Relaxed structures: Fd-3m TiW(111) [bcc (111)] on P-3m1 CaMg2Sb2(0001)

1 cell of TiW(111) on 1 of CaMg2Sb2(0001), with [01-1] along [11-20]; the film is strained by +3.8% and +3.8% in the plane and −3.8% along its normal. The learned potential PET-MAD placed the film on the substrate, for up to three pairs of terminations. DFT then relaxed up to 6 Å on each side of the interface, with the rest of the substrate held and the rest of the film rigid, and the same atoms of each slab alone.

The interface (3 Ca, 6 Mg, 6 Sb, 8 Ti and 8 W atoms), relaxed in r2SCAN+rVV10:
31
Lattice="4.6518 0 0 -2.3259 4.0286 0 0 0 48" pbc="T T F"
Mg 2.323 1.347 6.774
Sb -0.001 2.689 7.368
Ca 0.004 0.002 9.325
Sb 2.326 1.343 11.152
Mg 0 2.686 12.079
Mg 2.326 1.343 14.057
Sb 0 2.686 14.985
Ca 0 0 16.837
Sb 2.326 1.343 18.69
Mg 0 2.686 19.617
Mg 2.326 1.343 21.595
Sb -0.001 2.684 22.523
Ca 2.328 4.02 24.329
Sb 2.321 1.333 26.188
Mg -0.008 2.675 27.147
Ti 2.329 4.01 28.17
W 2.32 1.325 29.059
W 0 2.662 29.906
Ti 2.32 4.006 30.753
Ti 2.308 1.327 31.658
W -0.025 2.675 32.528
W 2.287 4.027 33.414
Ti 2.287 1.341 34.289
Ti -0.039 2.685 35.179
W 2.287 4.027 36.054
W 2.287 1.341 36.938
Ti -0.039 2.686 37.79
Ti 4.612 0 38.708
W 2.292 1.344 39.626
W -0.032 2.687 40.286
Ti 4.613 0.005 41.233

The strained slab of Fd-3m TiW(111) [bcc (111)] alone (8 Ti and 8 W atoms), relaxed in r2SCAN+rVV10:
16
Lattice="4.6518 0 0 -2.3259 4.0286 0 0 0 26.88" pbc="T T F"
Ti -2.296 3.989 6.975
W 2.329 1.312 7.927
W 0.002 2.654 8.567
Ti 2.338 3.989 9.448
Ti 2.317 1.315 10.379
W -0.011 2.66 11.232
W 2.316 4.003 12.121
Ti 2.316 1.318 12.996
Ti -0.01 2.661 13.886
W 2.316 4.004 14.761
W 2.316 1.318 15.645
Ti -0.01 2.662 16.497
Ti 2.315 4.005 17.415
W 2.321 1.321 18.333
W -0.003 2.664 18.993
Ti 2.316 4.01 19.94

The interface (3 Ca, 6 Mg, 6 Sb, 8 Ti and 8 W atoms), relaxed in r2SCAN+rVV10:
31
Lattice="4.6518 0 0 -2.3259 4.0286 0 0 0 48" pbc="T T F"
Mg 2.323 1.347 6.806
Sb -0.001 2.689 7.4
Ca 0.004 0.002 9.357
Sb 2.326 1.343 11.184
Mg 0 2.686 12.111
Mg 2.326 1.343 14.089
Sb 0 2.686 15.016
Ca 0 0 16.869
Sb 2.326 1.343 18.721
Mg 0 2.686 19.649
Mg 2.326 1.343 21.627
Sb 0.001 2.684 22.555
Ca -2.318 4.02 24.371
Sb 2.337 1.329 26.243
Mg 0.011 2.671 27.253
Ti -2.31 4.01 28.372
Ti 2.33 1.329 29.125
W 0.002 2.671 30.013
W 2.308 4.024 30.872
Ti 2.3 1.342 31.774
Ti -0.042 2.693 32.636
W 4.602 0.013 33.514
W 2.276 1.355 34.395
Ti -0.05 2.698 35.269
Ti 4.602 0.013 36.159
W 2.276 1.356 37.037
W -0.048 2.699 37.908
Ti 4.603 0.015 38.781
Ti 2.281 1.359 39.804
W -0.044 2.702 40.467
W 4.603 0.012 41.184

The strained slab of Fd-3m TiW(111) [bcc (111)] alone (8 Ti and 8 W atoms), relaxed in r2SCAN+rVV10:
16
Lattice="4.6518 0 0 -2.3259 4.0286 0 0 0 25.92" pbc="T T F"
Ti 2.334 4.006 6.559
Ti 2.333 1.319 7.492
W 0.021 2.653 8.148
W -2.302 3.993 9.035
Ti 2.354 1.304 9.996
Ti 0.01 2.657 10.788
W 2.326 4.006 11.704
W 2.326 1.32 12.585
Ti 0 2.663 13.459
Ti 2.326 4.006 14.349
W 2.326 1.321 15.227
W 0.001 2.664 16.098
Ti 2.327 4.008 16.971
Ti 2.33 1.324 17.994
W 0.006 2.667 18.657
W 2.326 4.005 19.374

The interface (3 Ca, 6 Mg, 6 Sb, 8 Ti and 8 W atoms), relaxed in r2SCAN+rVV10:
31
Lattice="4.6518 0 0 -2.3259 4.0286 0 0 0 48" pbc="T T F"
Mg 2.323 1.347 6.83
Sb -0.001 2.689 7.424
Ca 0.004 0.002 9.381
Sb 2.326 1.343 11.207
Mg 0 2.686 12.135
Mg 2.326 1.343 14.113
Sb 0 2.686 15.04
Ca 0 0 16.893
Sb 2.326 1.343 18.745
Mg 0 2.686 19.672
Mg 2.326 1.343 21.651
Sb -0.002 2.685 22.578
Ca 2.323 4.026 24.396
Sb 2.317 1.341 26.185
Mg -0.008 2.681 27.148
W 2.322 4.019 28.203
W 2.32 1.332 29.016
Ti 0 2.671 29.901
Ti 2.323 4.015 30.691
W 2.306 1.338 31.633
W -0.028 2.685 32.523
Ti 4.615 0.004 33.378
Ti 2.289 1.347 34.268
W -0.037 2.69 35.144
W 4.615 0.003 36.025
Ti 2.288 1.348 36.907
Ti -0.036 2.693 37.76
W 4.615 0.008 38.69
W 2.291 1.357 39.608
Ti -0.038 2.702 40.299
Ti 4.614 0.013 41.183

The strained slab of Fd-3m TiW(111) [bcc (111)] alone (8 Ti and 8 W atoms), relaxed in r2SCAN+rVV10:
16
Lattice="4.6518 0 0 -2.3259 4.0286 0 0 0 25.92" pbc="T T F"
W 2.32 4.007 6.592
W 2.333 1.315 7.284
Ti 0.008 2.658 7.928
Ti 2.325 4.005 8.965
W 2.314 1.326 9.838
W -0.017 2.672 10.675
Ti 2.304 4.017 11.569
Ti 2.304 1.331 12.46
W -0.021 2.674 13.335
W 2.305 4.017 14.216
Ti 2.304 1.333 15.098
Ti -0.02 2.678 15.951
W 2.305 4.022 16.881
W 2.307 1.341 17.8
Ti -0.022 2.686 18.49
Ti 2.303 4.027 19.374
